Relaxed surfaces of YTlSe4 (I4/mcm)

Miller indices refer to the conventional cell with roughly a = 6.2 Å, c = 16.4 Å. A slab's termination, or an adsorbate's site, needn't be the most stable one. Unless it was free, the lattice is the bulk crystal's, which may come from another functional.

A (001) slab (16 Se, 4 Tl and 4 Y atoms), relaxed in r2SCAN+rVV10:
24
Lattice="6.2198 0 0 0 6.2198 0 0 0 31.7552" pbc="T T F"
Tl 0 0 7.966
Se 4.003 0.798 10.043
Se 0.798 2.217 10.043
Se 5.422 4.003 10.043
Se 2.217 5.422 10.043
Y 3.11 3.11 11.663
Y 0 0 11.855
Se 2.318 0.899 13.481
Se 5.321 2.318 13.481
Se 0.899 3.902 13.481
Se 3.902 5.321 13.481
Tl 0 0 15.882
Tl 3.11 3.11 15.874
Se 2.211 0.792 18.274
Se 5.428 2.211 18.274
Se 0.792 4.009 18.274
Se 4.009 5.428 18.274
Y 3.11 3.11 19.9
Y 0 0 20.092
Se 3.908 0.893 21.712
Se 0.893 2.312 21.712
Se 5.327 3.908 21.712
Se 2.312 5.327 21.712
Tl 3.11 3.11 23.79

A (001) slab (16 Se, 4 Tl and 4 Y atoms), relaxed in r2SCAN+rVV10 with the first 8 atoms held:
24
Lattice="6.2198 0 0 0 6.2198 0 0 0 29.3607" pbc="T T F"
Y 0 0 11.764
Y 3.11 3.11 11.764
Se 3.956 0.846 13.483
Se 0.846 2.264 13.483
Se 5.373 3.956 13.483
Se 2.264 5.373 13.483
Tl 0 0 15.878
Tl 3.11 3.11 15.878
Tl 0 0 7.976
Tl 3.11 3.11 7.976
Se 2.221 0.889 9.975
Se 5.331 2.221 9.975
Se 0.889 3.999 9.975
Se 3.999 5.331 9.975
Se 3.954 0.844 18.139
Se 0.844 2.266 18.139
Se 5.376 3.954 18.139
Se 2.266 5.376 18.139
Y 0 0 19.958
Y 3.11 3.11 19.958
Se 2.269 0.841 21.621
Se 5.379 2.269 21.621
Se 0.841 3.951 21.621
Se 3.951 5.379 21.621
